Relaxed structures: amorphous AlLuO3 on GaN

The learned potential PET-MAD made the insulator by melting and quenching. DFT then relaxed each cell, the stacks only partly.

A periodic stack with two interfaces, and hydrogen caps where the channel is cut (Al23Ga120H18Lu23N120O78), relaxed in r2SCAN:
382
Lattice="9.5674 5.5237 0 -9.5674 5.5237 0 0 0 45.2666" pbc="T T T"
Ga -1.556 2.749 0.038
Ga -9.504 5.525 0.001
Ga 6.494 5.482 0.04
Ga -1.552 8.246 0.027
Ga 1.625 2.771 0.133
Ga -6.32 5.498 0.096
Ga -3.179 5.51 0.053
Ga -4.754 8.265 0.082
N 1.679 4.634 0.619
N 4.851 4.601 0.632
N 0.062 7.337 0.593
N 6.423 7.326 0.616
N 3.237 7.37 0.58
N 0.039 1.831 0.684
N -7.928 4.604 0.657
N -4.745 4.575 0.703
N -1.57 4.594 0.666
N -6.347 7.364 0.691
N -3.162 7.364 0.662
N -1.514 10.09 0.676
Ga 3.192 7.369 2.55
Ga 0 1.834 2.616
Ga -4.778 4.596 2.621
Ga -1.591 4.603 2.6
Ga 1.607 4.619 2.588
Ga 4.788 4.609 2.593
Ga -6.374 7.363 2.631
Ga -3.184 7.366 2.61
Ga 0.015 7.363 2.564
Ga 6.38 7.363 2.586
Ga -1.582 10.122 2.608
Ga 1.596 10.122 2.592
N 0 0 3.237
N -4.784 2.762 3.237
N -1.595 2.762 3.237
N 1.595 2.762 3.237
N 4.784 2.762 3.237
N -6.378 5.524 3.237
N -3.189 5.524 3.237
N 0 5.524 3.237
N 3.189 5.524 3.237
N 6.378 5.524 3.237
N -1.595 8.286 3.237
N 1.595 8.286 3.237
Ga 0 0 5.194
Ga -4.784 2.762 5.194
Ga -1.595 2.762 5.194
Ga 1.595 2.762 5.194
Ga 4.784 2.762 5.194
Ga -6.378 5.524 5.194
Ga -3.189 5.524 5.194
Ga 0 5.524 5.194
Ga 3.189 5.524 5.194
Ga 6.378 5.524 5.194
Ga -1.595 8.286 5.194
Ga 1.595 8.286 5.194
N -3.189 1.841 5.835
N 0 1.841 5.835
N 3.189 1.841 5.835
N -7.973 4.603 5.835
N -4.784 4.603 5.835
N -1.595 4.603 5.835
N 1.595 4.603 5.835
N 4.784 4.603 5.835
N 7.973 4.603 5.835
N -3.189 7.365 5.835
N 0 7.365 5.835
N 3.189 7.365 5.835
Ga -3.189 1.841 7.792
Ga 0 1.841 7.792
Ga 3.189 1.841 7.792
Ga -7.973 4.603 7.792
Ga -4.784 4.603 7.792
Ga -1.595 4.603 7.792
Ga 1.595 4.603 7.792
Ga 4.784 4.603 7.792
Ga 7.973 4.603 7.792
Ga -3.189 7.365 7.792
Ga 0 7.365 7.792
Ga 3.189 7.365 7.792
N 0 0 8.432
N -4.784 2.762 8.432
N -1.595 2.762 8.432
N 1.595 2.762 8.432
N 4.784 2.762 8.432
N -6.378 5.524 8.432
N -3.189 5.524 8.432
N 0 5.524 8.432
N 3.189 5.524 8.432
N 6.378 5.524 8.432
N -1.595 8.286 8.432
N 1.595 8.286 8.432
Ga 0 0 10.389
Ga -4.784 2.762 10.389
Ga -1.595 2.762 10.389
Ga 1.595 2.762 10.389
Ga 4.784 2.762 10.389
Ga -6.378 5.524 10.389
Ga -3.189 5.524 10.389
Ga 0 5.524 10.389
Ga 3.189 5.524 10.389
Ga 6.378 5.524 10.389
Ga -1.595 8.286 10.389
Ga 1.595 8.286 10.389
N -3.189 1.841 11.029
N 0 1.841 11.029
N 3.189 1.841 11.029
N -7.973 4.603 11.029
N -4.784 4.603 11.029
N -1.595 4.603 11.029
N 1.595 4.603 11.029
N 4.784 4.603 11.029
N 7.973 4.603 11.029
N -3.189 7.365 11.029
N 0 7.365 11.029
N 3.189 7.365 11.029
H -3.189 1.841 12.049
H 0 1.841 12.049
H 3.189 1.841 12.049
H -7.973 4.603 12.049
H -1.595 4.603 12.049
H 4.784 4.603 12.049
H -3.189 7.365 12.049
H 0 7.365 12.049
H 3.189 7.365 12.049
H -3.189 1.841 16.009
H 0 1.841 16.009
H 3.189 1.841 16.009
H -7.973 4.603 16.009
H -1.595 4.603 16.009
H 4.784 4.603 16.009
H -3.189 7.365 16.009
H 0 7.365 16.009
H 3.189 7.365 16.009
N -3.189 1.841 17.029
N 0 1.841 17.029
N 3.189 1.841 17.029
N -7.973 4.603 17.029
N -4.784 4.603 17.029
N -1.595 4.603 17.029
N 1.595 4.603 17.029
N 4.784 4.603 17.029
N 7.973 4.603 17.029
N -3.189 7.365 17.029
N 0 7.365 17.029
N 3.189 7.365 17.029
Ga 0 0 17.669
Ga -4.784 2.762 17.669
Ga -1.595 2.762 17.669
Ga 1.595 2.762 17.669
Ga 4.784 2.762 17.669
Ga -6.378 5.524 17.669
Ga -3.189 5.524 17.669
Ga 0 5.524 17.669
Ga 3.189 5.524 17.669
Ga 6.378 5.524 17.669
Ga -1.595 8.286 17.669
Ga 1.595 8.286 17.669
N 0 0 19.626
N -4.784 2.762 19.626
N -1.595 2.762 19.626
N 1.595 2.762 19.626
N 4.784 2.762 19.626
N -6.378 5.524 19.626
N -3.189 5.524 19.626
N 0 5.524 19.626
N 3.189 5.524 19.626
N 6.378 5.524 19.626
N -1.595 8.286 19.626
N 1.595 8.286 19.626
Ga -3.189 1.841 20.266
Ga 0 1.841 20.266
Ga 3.189 1.841 20.266
Ga -7.973 4.603 20.266
Ga -4.784 4.603 20.266
Ga -1.595 4.603 20.266
Ga 1.595 4.603 20.266
Ga 4.784 4.603 20.266
Ga 7.973 4.603 20.266
Ga -3.189 7.365 20.266
Ga 0 7.365 20.266
Ga 3.189 7.365 20.266
N -3.189 1.841 22.223
N 0 1.841 22.223
N 3.189 1.841 22.223
N -7.973 4.603 22.223
N -4.784 4.603 22.223
N -1.595 4.603 22.223
N 1.595 4.603 22.223
N 4.784 4.603 22.223
N 7.973 4.603 22.223
N -3.189 7.365 22.223
N 0 7.365 22.223
N 3.189 7.365 22.223
Ga 0 0 22.863
Ga -4.784 2.762 22.863
Ga -1.595 2.762 22.863
Ga 1.595 2.762 22.863
Ga 4.784 2.762 22.863
Ga -6.378 5.524 22.863
Ga -3.189 5.524 22.863
Ga 0 5.524 22.863
Ga 3.189 5.524 22.863
Ga 6.378 5.524 22.863
Ga -1.595 8.286 22.863
Ga 1.595 8.286 22.863
N 0 0 24.82
N -4.784 2.762 24.82
N -1.595 2.762 24.82
N 1.595 2.762 24.82
N 4.784 2.762 24.82
N -6.378 5.524 24.82
N -3.189 5.524 24.82
N 0 5.524 24.82
N 3.189 5.524 24.82
N 6.378 5.524 24.82
N -1.595 8.286 24.82
N 1.595 8.286 24.82
Ga -0.01 1.832 25.415
Ga 3.183 1.854 25.432
Ga -4.784 4.603 25.446
Ga -3.193 7.356 25.448
Ga -1.591 4.618 25.514
Ga 1.582 4.621 25.491
Ga 4.781 4.611 25.453
Ga 7.967 4.607 25.459
Ga 0.007 7.358 25.524
Ga 3.179 7.372 25.495
Ga 6.374 7.363 25.453
Ga 1.577 10.115 25.467
N -0.066 1.823 27.316
N 3.119 1.9 27.363
N -4.847 4.612 27.375
N 4.745 4.624 27.372
N 7.936 4.601 27.381
N -3.234 7.326 27.375
N 6.343 7.377 27.376
N 1.525 10.113 27.414
N -1.623 4.644 27.534
N 1.527 4.652 27.471
N -0.008 7.353 27.517
N 3.144 7.383 27.464
Ga 1.474 2.778 27.932
Ga -6.467 5.572 27.9
Ga -1.627 2.737 27.995
Ga 4.769 2.788 27.968
Ga 9.503 5.538 28.036
Ga -1.664 8.288 27.999
Ga 4.769 8.276 28.022
Ga -3.289 5.519 28.085
Ga 3.18 5.528 28.062
Ga 6.353 5.525 28.062
Ga 1.572 8.312 28.195
Ga -0.033 5.545 28.274
O 1.185 2.679 29.75
O -6.456 5.68 29.738
O -1.48 2.627 29.808
O 6.257 5.577 29.829
O -4.792 8.222 29.772
O -1.817 8.232 29.792
O -0.149 0.126 29.879
O -4.748 3.018 29.854
O 3.147 5.521 29.911
O -3.632 5.373 29.992
O 1.48 8.443 30.067
Al -5.262 4.635 30.386
O 0.144 5.518 30.387
Al -0.077 1.733 30.656
Lu 2.988 2.158 30.72
Al 1.831 5.308 31.047
Lu -3.264 7.355 31.132
Lu -0.546 9.369 31.073
Lu -2.891 3.294 31.179
Lu 4.955 5.403 31.304
Al 2.322 8.385 31.607
O -5.927 4.033 31.926
O 1.324 1.269 32.016
O 2.456 3.928 31.969
Al -0.862 5.851 31.976
O -0.96 2.369 32.224
O 5.587 3.529 32.162
O 2.326 6.684 32.245
O -1.231 7.528 32.206
O -5.313 6.785 32.298
O 5.955 7.14 32.29
O -2.441 5.123 32.431
O 7.938 5.059 32.436
O 1.142 9.259 32.639
Al 7.528 6.679 32.952
O 0.299 5.167 33.096
Lu -6.906 5.602 33.222
Lu 0.934 3.001 33.329
Al 4.379 2.723 33.473
Al 1.579 6.112 33.821
Lu 6.732 4.151 34.033
O 4.529 4.489 34.03
O 2.783 2.207 34.304
Al 0.626 8.958 34.296
O -3.766 7.679 34.404
Lu -3.253 5.67 34.585
O 7.342 6.371 34.638
O 1.387 7.508 34.843
O -8.095 4.848 35.026
O -0.957 9.145 34.964
O -5.31 4.787 35.133
O 0.101 2.3 35.234
O 2.036 5.067 35.173
Al 3.748 4.82 35.475
O -2.559 3.715 35.678
Lu 8.977 5.688 35.879
Lu -4.489 2.876 35.967
O 4.259 6.36 36.144
O -2.192 6.472 36.23
Al -6.768 4.818 36.252
Al -1.145 2.934 36.396
Lu 1.886 2.645 36.502
O 6.665 4.796 36.533
O 3.714 3.729 36.8
Lu 1.956 6.811 36.927
Lu -1.806 8.528 37.005
O -0.15 4.226 37.129
O -7.079 6.26 37.13
O 3.08 8.792 37.131
Al -1.215 5.625 37.346
Al 5.614 5.957 37.325
O -0.986 1.534 37.51
O -0.172 9.802 37.507
O -0.053 6.952 37.772
O 5.625 7.68 37.873
Al 3.479 4.084 38.54
O 2.297 5.486 38.571
O 1.923 2.979 38.709
O 4.979 5.23 38.779
O -1.892 5.076 38.854
O -4.845 5.181 39.038
Lu 8.94 5.539 39.132
O -2.13 8.915 39.108
O 4.449 2.742 39.271
Lu -6.578 6.624 39.279
Lu 4.053 8.69 39.314
Lu 0.382 4.499 39.409
O -8.23 5.282 39.763
Al -3.301 5.441 39.813
Lu 0.171 8.042 39.751
Al -3.572 8.486 40.012
Al 5.737 5.815 40.224
O 2.221 7.988 40.252
O 7.394 6.3 40.429
O -0.135 6.241 40.724
O -3.131 6.957 40.752
O 5.014 7.266 40.841
O -0.336 3.308 41.133
O 5.539 4.309 41.186
O -0.478 9.528 41.23
O -3.21 4.411 41.271
O -6.938 6.895 41.377
O -5.854 4.131 41.465
Lu -2.41 2.497 41.654
Lu -7.899 4.866 41.836
Lu 3.271 7.558 42.154
Lu -1.618 6.33 42.255
Al -4.576 4.633 42.601
Al -1.285 9.836 42.749
Al 0.142 3.471 42.803
Al 3.123 1.883 42.902
Al 5.056 4.492 42.853
O 3.773 5.629 43.339
O -4.535 2.989 43.407
O -0.068 5.136 43.431
O 6.659 5.064 43.44
O -1.539 8.197 43.431
O 1.817 8.506 43.357
O -0.014 10.853 43.448
O -1.304 2.657 43.492
O 1.645 2.755 43.511
O 4.496 2.91 43.46
O -3.318 5.578 43.507
O -6.105 5.745 43.538
Ga -4.715 2.767 45.235
Ga 3.287 5.543 45.192
Ga 1.636 8.319 45.154
Ga 0.039 5.485 45.251

A periodic stack with two interfaces, and hydrogen caps where the channel is cut (Al23Ga120H18Lu23N120O78), relaxed in r2SCAN:
382
Lattice="9.5674 5.5237 0 -9.5674 5.5237 0 0 0 45.7256" pbc="T T T"
Ga -1.619 2.726 0.008
Ga 4.802 8.27 0.03
Ga 0.038 11.009 0.002
Ga 0.061 5.53 0.065
Ga 3.189 5.473 0.06
Ga -4.715 8.245 0.118
Ga 1.645 8.286 0.126
N 3.156 1.863 0.549
N -0.016 1.807 0.631
N -4.761 4.62 0.604
N -1.534 4.553 0.637
N -3.084 7.312 0.637
N 6.377 7.338 0.632
N -1.589 10.105 0.556
N -7.955 4.601 0.682
N 1.593 4.585 0.708
N 4.822 4.576 0.714
N 3.224 7.339 0.671
N 0.05 7.37 0.688
Ga -0.001 1.841 2.575
Ga 3.173 1.847 2.552
Ga -7.972 4.609 2.614
Ga -4.78 4.612 2.569
Ga -1.587 4.595 2.59
Ga 1.594 4.595 2.615
Ga 4.791 4.605 2.617
Ga -3.165 7.355 2.584
Ga 0.001 7.367 2.618
Ga 3.196 7.357 2.611
Ga 6.379 7.359 2.592
Ga -1.599 10.122 2.552
N 0 0 3.237
N -4.784 2.762 3.237
N -1.595 2.762 3.237
N 1.595 2.762 3.237
N 4.784 2.762 3.237
N -6.378 5.524 3.237
N -3.189 5.524 3.237
N 0 5.524 3.237
N 3.189 5.524 3.237
N 6.378 5.524 3.237
N -1.595 8.286 3.237
N 1.595 8.286 3.237
Ga 0 0 5.194
Ga -4.784 2.762 5.194
Ga -1.595 2.762 5.194
Ga 1.595 2.762 5.194
Ga 4.784 2.762 5.194
Ga -6.378 5.524 5.194
Ga -3.189 5.524 5.194
Ga 0 5.524 5.194
Ga 3.189 5.524 5.194
Ga 6.378 5.524 5.194
Ga -1.595 8.286 5.194
Ga 1.595 8.286 5.194
N -3.189 1.841 5.834
N 0 1.841 5.834
N 3.189 1.841 5.834
N -7.973 4.603 5.834
N -4.784 4.603 5.834
N -1.595 4.603 5.834
N 1.595 4.603 5.834
N 4.784 4.603 5.834
N 7.973 4.603 5.834
N -3.189 7.365 5.834
N 0 7.365 5.834
N 3.189 7.365 5.834
Ga -3.189 1.841 7.792
Ga 0 1.841 7.792
Ga 3.189 1.841 7.792
Ga -7.973 4.603 7.792
Ga -4.784 4.603 7.792
Ga -1.595 4.603 7.792
Ga 1.595 4.603 7.792
Ga 4.784 4.603 7.792
Ga 7.973 4.603 7.792
Ga -3.189 7.365 7.792
Ga 0 7.365 7.792
Ga 3.189 7.365 7.792
N 0 0 8.432
N -4.784 2.762 8.432
N -1.595 2.762 8.432
N 1.595 2.762 8.432
N 4.784 2.762 8.432
N -6.378 5.524 8.432
N -3.189 5.524 8.432
N 0 5.524 8.432
N 3.189 5.524 8.432
N 6.378 5.524 8.432
N -1.595 8.286 8.432
N 1.595 8.286 8.432
Ga 0 0 10.389
Ga -4.784 2.762 10.389
Ga -1.595 2.762 10.389
Ga 1.595 2.762 10.389
Ga 4.784 2.762 10.389
Ga -6.378 5.524 10.389
Ga -3.189 5.524 10.389
Ga 0 5.524 10.389
Ga 3.189 5.524 10.389
Ga 6.378 5.524 10.389
Ga -1.595 8.286 10.389
Ga 1.595 8.286 10.389
N -3.189 1.841 11.029
N 0 1.841 11.029
N 3.189 1.841 11.029
N -7.973 4.603 11.029
N -4.784 4.603 11.029
N -1.595 4.603 11.029
N 1.595 4.603 11.029
N 4.784 4.603 11.029
N 7.973 4.603 11.029
N -3.189 7.365 11.029
N 0 7.365 11.029
N 3.189 7.365 11.029
H -3.189 1.841 12.049
H 0 1.841 12.049
H 3.189 1.841 12.049
H -7.973 4.603 12.049
H -1.595 4.603 12.049
H 4.784 4.603 12.049
H -3.189 7.365 12.049
H 0 7.365 12.049
H 3.189 7.365 12.049
H -3.189 1.841 16.009
H 0 1.841 16.009
H 3.189 1.841 16.009
H -7.973 4.603 16.009
H -1.595 4.603 16.009
H 4.784 4.603 16.009
H -3.189 7.365 16.009
H 0 7.365 16.009
H 3.189 7.365 16.009
N -3.189 1.841 17.029
N 0 1.841 17.029
N 3.189 1.841 17.029
N -7.973 4.603 17.029
N -4.784 4.603 17.029
N -1.595 4.603 17.029
N 1.595 4.603 17.029
N 4.784 4.603 17.029
N 7.973 4.603 17.029
N -3.189 7.365 17.029
N 0 7.365 17.029
N 3.189 7.365 17.029
Ga 0 0 17.669
Ga -4.784 2.762 17.669
Ga -1.595 2.762 17.669
Ga 1.595 2.762 17.669
Ga 4.784 2.762 17.669
Ga -6.378 5.524 17.669
Ga -3.189 5.524 17.669
Ga 0 5.524 17.669
Ga 3.189 5.524 17.669
Ga 6.378 5.524 17.669
Ga -1.595 8.286 17.669
Ga 1.595 8.286 17.669
N 0 0 19.626
N -4.784 2.762 19.626
N -1.595 2.762 19.626
N 1.595 2.762 19.626
N 4.784 2.762 19.626
N -6.378 5.524 19.626
N -3.189 5.524 19.626
N 0 5.524 19.626
N 3.189 5.524 19.626
N 6.378 5.524 19.626
N -1.595 8.286 19.626
N 1.595 8.286 19.626
Ga -3.189 1.841 20.266
Ga 0 1.841 20.266
Ga 3.189 1.841 20.266
Ga -7.973 4.603 20.266
Ga -4.784 4.603 20.266
Ga -1.595 4.603 20.266
Ga 1.595 4.603 20.266
Ga 4.784 4.603 20.266
Ga 7.973 4.603 20.266
Ga -3.189 7.365 20.266
Ga 0 7.365 20.266
Ga 3.189 7.365 20.266
N -3.189 1.841 22.223
N 0 1.841 22.223
N 3.189 1.841 22.223
N -7.973 4.603 22.223
N -4.784 4.603 22.223
N -1.595 4.603 22.223
N 1.595 4.603 22.223
N 4.784 4.603 22.223
N 7.973 4.603 22.223
N -3.189 7.365 22.223
N 0 7.365 22.223
N 3.189 7.365 22.223
Ga 0 0 22.863
Ga -4.784 2.762 22.863
Ga -1.595 2.762 22.863
Ga 1.595 2.762 22.863
Ga 4.784 2.762 22.863
Ga -6.378 5.524 22.863
Ga -3.189 5.524 22.863
Ga 0 5.524 22.863
Ga 3.189 5.524 22.863
Ga 6.378 5.524 22.863
Ga -1.595 8.286 22.863
Ga 1.595 8.286 22.863
N 0 0 24.82
N -4.784 2.762 24.82
N -1.595 2.762 24.82
N 1.595 2.762 24.82
N 4.784 2.762 24.82
N -6.378 5.524 24.82
N -3.189 5.524 24.82
N 0 5.524 24.82
N 3.189 5.524 24.82
N 6.378 5.524 24.82
N -1.595 8.286 24.82
N 1.595 8.286 24.82
Ga -0.001 1.849 25.434
Ga -4.787 4.605 25.44
Ga 3.183 7.363 25.441
Ga 6.379 7.361 25.445
Ga 1.589 10.118 25.436
Ga 3.193 1.855 25.477
Ga -1.594 4.616 25.463
Ga 1.582 4.609 25.467
Ga 4.792 4.595 25.505
Ga 7.968 4.614 25.453
Ga -3.195 7.377 25.525
Ga -0.001 7.364 25.485
N -3.208 1.862 27.379
N -0.018 1.884 27.358
N 3.168 1.878 27.427
N -4.836 4.609 27.375
N 1.552 4.637 27.415
N -1.613 4.655 27.403
N 7.954 4.673 27.376
N 0 7.383 27.448
N 3.17 7.355 27.386
N 1.561 10.097 27.37
N 4.795 4.604 27.494
N -3.203 7.407 27.53
Ga 0.003 0.037 27.977
Ga -1.602 2.804 27.959
Ga 1.551 2.797 28.021
Ga -6.44 5.54 27.965
Ga 3.165 5.508 28.012
Ga 1.602 8.282 28.028
Ga 4.758 8.297 27.955
Ga -3.24 5.517 28.058
Ga -0.033 5.551 28.132
Ga 6.391 5.56 28.096
Ga -1.577 8.377 28.089
Ga 4.74 2.774 28.254
O 0.294 0.318 29.756
O -1.842 2.909 29.785
O -3.533 5.204 29.838
O -6.649 5.481 29.781
O 4.754 7.872 29.81
O -1.121 8.897 29.774
O 1.383 2.945 29.869
O 3.052 5.541 29.87
O -0.253 5.686 29.974
O 6.631 5.843 29.96
O 1.999 8.188 29.995
O 4.43 2.697 30.085
Al -3.183 2.002 30.432
Al 3.341 7.11 30.576
Al 1.064 1.489 30.827
Al -7.352 4.263 30.878
Lu -1.833 4.701 31.037
Lu 8.352 5.106 31.143
Lu -4.99 6.171 31.083
Lu 2.803 3.812 31.201
Lu -0.282 7.562 31.16
O -2.237 6.829 31.498
O 0.741 9.675 31.798
O 2.507 1.733 31.942
O -6.059 4.428 31.987
O -0.165 1.361 32.102
O -3.169 2.429 32.124
O 3.589 6.77 32.285
O -1.518 9.169 32.675
O -3.938 5.455 32.949
O 1.465 4.18 32.973
Al 5.12 7.216 33.065
Al -2.556 6.534 33.152
O 0.519 7.346 33.245
O -1.339 5.144 33.317
Al 0.265 9.158 33.471
Lu 1.058 2.077 33.718
Al 0.274 4.862 34.141
Lu -5.867 4.954 34.061
O 5.724 5.907 34.078
O -4.946 2.863 34.274
O 1.921 9.261 34.295
Lu 2.421 7.258 34.411
Lu -2.879 3.901 34.511
Lu 7.005 4.107 34.509
O -3.139 7.527 34.452
O -0.51 10.053 34.818
O -7.392 6.312 34.91
O -0.217 3.348 35.004
O 1.175 5.732 35.438
O -4.23 5.161 35.673
Al 5.705 6.599 35.802
O -2.691 2.403 35.939
O -1.72 5.489 36.104
Al -3.071 6.717 36.053
Lu 1.186 10.329 36.154
O 3.941 6.641 36.343
O 6.454 5.139 36.448
O -1.902 8.231 36.565
O 1.464 8.137 36.69
O 2.895 3.28 37.024
Lu -0.241 6.906 37.03
Lu -1.024 3.561 37.075
Lu 2.362 5.153 37.228
O -6.48 4.9 37.295
Al -1.839 9.87 37.313
Al -4.704 5.033 37.488
O -4.072 6.763 37.516
O -0.351 10.767 37.56
Lu 3.294 8.152 37.762
O -4.277 3.375 38.064
O 0.342 5.072 38.147
Lu -6.466 7.189 38.219
O -1.744 2.364 38.733
O -2.157 4.935 38.994
O -2.18 9.743 39.018
O 1.125 1.845 39.137
O 2.73 6.569 39.071
O -0.82 7.272 39.195
Al -3.005 3.403 39.311
O -5.033 5.439 39.363
Lu -0.843 0.633 39.553
O 4.441 2.694 39.6
Lu -3.246 6.834 39.566
Al -0.587 5.475 39.828
Al -1.088 8.765 40.15
Lu 5.616 4.68 40.318
Al 1.014 2.632 40.701
O 0.106 9.907 40.697
O 0.314 4.23 40.841
Al 2.669 6.708 40.814
O 6.955 6.154 40.888
O -3.644 3.53 40.971
Al -4.927 4.769 40.974
O -2.595 8.468 41.048
Al -5.55 7.783 41.273
O -1.569 5.973 41.372
O 4.26 6.416 41.361
O 2.389 1.777 41.483
O -0.118 1.584 41.605
O -6.382 3.997 41.621
O -4.482 6.396 41.617
O 1.201 7.087 41.595
O 4.457 3.811 41.868
Lu -8.159 5.378 42.1
Lu 5.966 7.258 42.399
Lu -0.948 4.522 42.794
Lu -2.823 7.263 42.849
Al 0.511 7.327 43.188
Al -0.303 1.733 43.352
Al 3.26 9.115 43.353
Al 4.646 4.419 43.469
O -1.822 2.534 43.759
O 5.986 5.548 43.837
O -1.034 8.105 43.79
O 0.116 0.133 43.865
O 0.781 2.973 43.908
O -6.583 5.242 43.875
O -2.68 5.401 43.892
O 1.773 8.325 43.948
O 4.686 8.333 43.899
O 0.252 5.77 43.959
O 3.181 5.053 44.055
O -4.307 8.363 44.064
Ga 1.529 2.834 45.607
Ga -1.493 8.261 45.649
Ga -6.389 5.537 45.684
Ga -3.113 5.47 45.678
Ga 6.354 5.5 45.673
